Relaxed structures from a DFT study of CF3COOH adsorbed on bare Mo(110)

They can include metastable forms and reference structures, such as a clean host or a free molecule. Learned potentials proposed many of the starting structures, and made any amorphous part.

A slab (C2F3HMo64O2), relaxed in r2SCAN+rVV10 with the first 32 atoms held:
72
Lattice="10.8912 0 0 -3.6304 10.2683 0 0 0 28" pbc="T T F"
Mo 0.908 1.284 5
Mo 3.63 1.284 5
Mo 6.353 1.284 5
Mo 9.076 1.284 5
Mo 0 3.851 5
Mo 2.723 3.851 5
Mo 5.446 3.851 5
Mo 8.168 3.851 5
Mo -0.908 6.418 5
Mo 1.815 6.418 5
Mo 4.538 6.418 5
Mo 7.261 6.418 5
Mo -1.815 8.985 5
Mo 0.908 8.985 5
Mo 3.63 8.985 5
Mo 6.353 8.985 5
Mo 0 0 7.223
Mo 2.723 0 7.223
Mo 5.446 0 7.223
Mo 8.168 0 7.223
Mo -0.908 2.567 7.223
Mo 1.815 2.567 7.223
Mo 4.538 2.567 7.223
Mo 7.261 2.567 7.223
Mo -1.815 5.134 7.223
Mo 0.908 5.134 7.223
Mo 3.63 5.134 7.223
Mo 6.353 5.134 7.223
Mo -2.723 7.701 7.223
Mo 0 7.701 7.223
Mo 2.723 7.701 7.223
Mo 5.446 7.701 7.223
Mo 3.605 1.25 9.4
Mo 7.283 6.435 9.43
Mo 3.628 8.983 9.446
Mo 0.904 1.288 9.456
Mo 6.349 1.29 9.46
Mo 9.059 1.298 9.457
Mo 2.732 3.846 9.466
Mo 5.457 3.85 9.477
Mo 0.003 3.852 9.455
Mo 8.165 3.853 9.467
Mo -0.901 6.417 9.455
Mo 1.826 6.406 9.451
Mo 4.547 6.406 9.468
Mo -1.818 8.981 9.457
Mo 0.911 8.981 9.453
Mo 6.352 8.99 9.458
Mo 0.01 0.004 11.585
Mo 8.14 0.019 11.582
Mo 4.512 2.489 11.579
Mo 1.816 2.567 11.591
Mo 9.962 2.586 11.588
Mo 0.939 5.119 11.585
Mo -1.823 5.155 11.585
Mo 6.399 5.176 11.608
Mo -2.711 7.701 11.584
Mo 0.005 7.695 11.579
Mo 2.757 7.68 11.581
Mo 5.456 7.744 11.566
Mo -0.922 10.261 11.567
Mo 1.808 10.26 11.577
Mo 7.315 2.537 11.72
Mo 3.636 5.178 11.67
O 5.069 4.698 13.228
C 5.134 3.324 13.53
O 6.525 2.966 13.773
H 6.942 3.618 14.362
C 4.411 3.076 14.847
F 3.142 3.505 14.805
F 4.405 1.776 15.16
F 5.022 3.731 15.865

A slab (C2F3HMo64O2), relaxed in r2SCAN+rVV10 with the first 32 atoms held:
72
Lattice="10.8912 0 0 -3.6304 10.2683 0 0 0 28" pbc="T T F"
Mo 0.908 1.284 5
Mo 3.63 1.284 5
Mo 6.353 1.284 5
Mo 9.076 1.284 5
Mo 0 3.851 5
Mo 2.723 3.851 5
Mo 5.446 3.851 5
Mo 8.168 3.851 5
Mo -0.908 6.418 5
Mo 1.815 6.418 5
Mo 4.538 6.418 5
Mo 7.261 6.418 5
Mo -1.815 8.985 5
Mo 0.908 8.985 5
Mo 3.63 8.985 5
Mo 6.353 8.985 5
Mo 0 0 7.223
Mo 2.723 0 7.223
Mo 5.446 0 7.223
Mo 8.168 0 7.223
Mo -0.908 2.567 7.223
Mo 1.815 2.567 7.223
Mo 4.538 2.567 7.223
Mo 7.261 2.567 7.223
Mo -1.815 5.134 7.223
Mo 0.908 5.134 7.223
Mo 3.63 5.134 7.223
Mo 6.353 5.134 7.223
Mo -2.723 7.701 7.223
Mo 0 7.701 7.223
Mo 2.723 7.701 7.223
Mo 5.446 7.701 7.223
Mo 3.641 1.272 9.45
Mo 9.098 1.3 9.432
Mo 5.444 3.848 9.444
Mo 1.791 6.384 9.402
Mo 0.913 1.282 9.456
Mo 6.364 1.272 9.469
Mo -0.004 3.846 9.458
Mo 2.725 3.845 9.451
Mo 8.167 3.856 9.458
Mo -0.911 6.423 9.457
Mo 4.535 6.423 9.457
Mo 7.243 6.433 9.457
Mo -1.812 8.987 9.454
Mo 0.918 8.979 9.467
Mo 3.644 8.985 9.476
Mo 6.35 8.99 9.466
Mo -0.007 0.02 11.583
Mo 8.216 0.04 11.617
Mo 4.573 2.548 11.582
Mo -0.897 2.569 11.582
Mo 1.823 2.564 11.579
Mo 7.27 2.614 11.568
Mo -1.805 5.137 11.585
Mo 0.896 5.127 11.568
Mo 3.624 5.125 11.577
Mo 6.322 5.154 11.587
Mo 2.696 7.62 11.582
Mo 0 7.703 11.593
Mo 8.145 7.717 11.587
Mo -0.875 10.254 11.583
Mo 5.451 0.045 11.663
Mo 5.496 7.668 11.714
O 3.251 9.817 13.223
C 3.299 8.459 13.531
O 4.728 8.159 13.797
H 4.769 7.327 14.295
F 1.259 8.406 14.745
C 2.578 8.211 14.852
F 2.784 6.932 15.245
F 3.024 9.002 15.84

A slab (C2F3HMo64O2), relaxed in rev-vdW-DF2 with the first 32 atoms held:
72
Lattice="10.9054 0 0 -3.6351 10.2817 0 0 0 28.0364" pbc="T T F"
Mo 0.909 1.286 5.007
Mo 3.635 1.286 5.007
Mo 6.361 1.286 5.007
Mo 9.088 1.286 5.007
Mo 0 3.856 5.007
Mo 2.727 3.856 5.007
Mo 5.453 3.856 5.007
Mo 8.179 3.856 5.007
Mo -0.909 6.426 5.007
Mo 1.817 6.426 5.007
Mo 4.544 6.426 5.007
Mo 7.27 6.426 5.007
Mo -1.817 8.997 5.007
Mo 0.909 8.997 5.007
Mo 3.635 8.997 5.007
Mo 6.361 8.997 5.007
Mo 0 0 7.232
Mo 2.727 0 7.232
Mo 5.453 0 7.232
Mo 8.179 0 7.232
Mo -0.909 2.57 7.232
Mo 1.817 2.57 7.232
Mo 4.544 2.57 7.232
Mo 7.27 2.57 7.232
Mo -1.817 5.141 7.232
Mo 0.909 5.141 7.232
Mo 3.635 5.141 7.232
Mo 6.361 5.141 7.232
Mo -2.727 7.711 7.232
Mo 0 7.711 7.232
Mo 2.727 7.711 7.232
Mo 5.453 7.711 7.232
Mo 3.61 1.251 9.409
Mo 7.294 6.444 9.439
Mo 0.906 1.291 9.467
Mo 6.356 1.293 9.472
Mo 9.07 1.3 9.467
Mo 0.003 3.857 9.465
Mo 2.737 3.85 9.478
Mo 5.463 3.856 9.488
Mo 8.176 3.858 9.478
Mo -0.902 6.425 9.465
Mo 1.83 6.414 9.463
Mo 4.553 6.414 9.479
Mo -1.821 8.993 9.468
Mo 0.913 8.993 9.464
Mo 3.633 8.995 9.456
Mo 6.361 9.002 9.468
Mo 0.009 0.005 11.597
Mo 8.152 0.019 11.597
Mo 4.52 2.495 11.592
Mo 1.818 2.568 11.603
Mo 9.975 2.589 11.602
Mo 0.939 5.125 11.598
Mo -1.824 5.163 11.599
Mo 6.409 5.179 11.615
Mo -2.715 7.714 11.597
Mo 0.007 7.705 11.591
Mo 2.76 7.691 11.595
Mo 5.466 7.757 11.58
Mo -0.922 10.274 11.582
Mo 1.808 10.273 11.591
Mo 7.326 2.539 11.73
Mo 3.642 5.187 11.684
O 5.074 4.717 13.251
C 5.135 3.335 13.553
O 6.532 2.966 13.789
H 6.966 3.632 14.369
F 3.126 3.506 14.833
C 4.409 3.085 14.878
F 4.413 1.774 15.198
F 5.017 3.753 15.905

A slab (C2F3HMo64O2), relaxed in vdW-DF2 with the first 32 atoms held:
72
Lattice="11.1831 0 0 -3.7277 10.5435 0 0 0 28.7504" pbc="T T F"
Mo 0.932 1.318 5.134
Mo 3.727 1.318 5.134
Mo 6.523 1.318 5.134
Mo 9.319 1.318 5.134
Mo 0 3.954 5.134
Mo 2.796 3.954 5.134
Mo 5.592 3.954 5.134
Mo 8.387 3.954 5.134
Mo -0.932 6.59 5.134
Mo 1.864 6.59 5.134
Mo 4.66 6.59 5.134
Mo 7.456 6.59 5.134
Mo -1.864 9.226 5.134
Mo 0.932 9.226 5.134
Mo 3.727 9.226 5.134
Mo 6.523 9.226 5.134
Mo 0 0 7.417
Mo 2.796 0 7.417
Mo 5.592 0 7.417
Mo 8.387 0 7.417
Mo -0.932 2.636 7.417
Mo 1.864 2.636 7.417
Mo 4.66 2.636 7.417
Mo 7.456 2.636 7.417
Mo -1.864 5.272 7.417
Mo 0.932 5.272 7.417
Mo 3.727 5.272 7.417
Mo 6.523 5.272 7.417
Mo -2.796 7.907 7.417
Mo 0 7.907 7.417
Mo 2.796 7.907 7.417
Mo 5.592 7.907 7.417
Mo 3.702 1.28 9.646
Mo 0.929 1.323 9.71
Mo 6.518 1.328 9.72
Mo 9.299 1.334 9.71
Mo 2.812 3.946 9.726
Mo 5.601 3.95 9.746
Mo 0.003 3.956 9.71
Mo 8.383 3.956 9.725
Mo -0.925 6.589 9.709
Mo 1.876 6.576 9.703
Mo 4.669 6.577 9.725
Mo 7.479 6.607 9.682
Mo -1.869 9.221 9.71
Mo 0.936 9.221 9.707
Mo 3.725 9.223 9.7
Mo 6.523 9.231 9.712
Mo 0.014 0.006 11.893
Mo 8.357 0.019 11.895
Mo 4.622 2.534 11.91
Mo 1.87 2.628 11.895
Mo 10.223 2.656 11.901
Mo 0.967 5.252 11.895
Mo 6.59 5.328 11.919
Mo 9.306 5.302 11.896
Mo -2.782 7.914 11.894
Mo 0.01 7.902 11.887
Mo 2.834 7.882 11.892
Mo 5.612 7.96 11.875
Mo -0.951 10.53 11.878
Mo 1.845 10.541 11.883
Mo 7.538 2.591 12.035
Mo 3.714 5.339 11.983
O 5.196 4.822 13.569
C 5.237 3.431 13.904
O 6.662 3.039 14.14
H 7.09 3.672 14.755
C 4.522 3.212 15.245
F 3.226 3.658 15.208
F 4.498 1.888 15.589
F 5.148 3.886 16.284
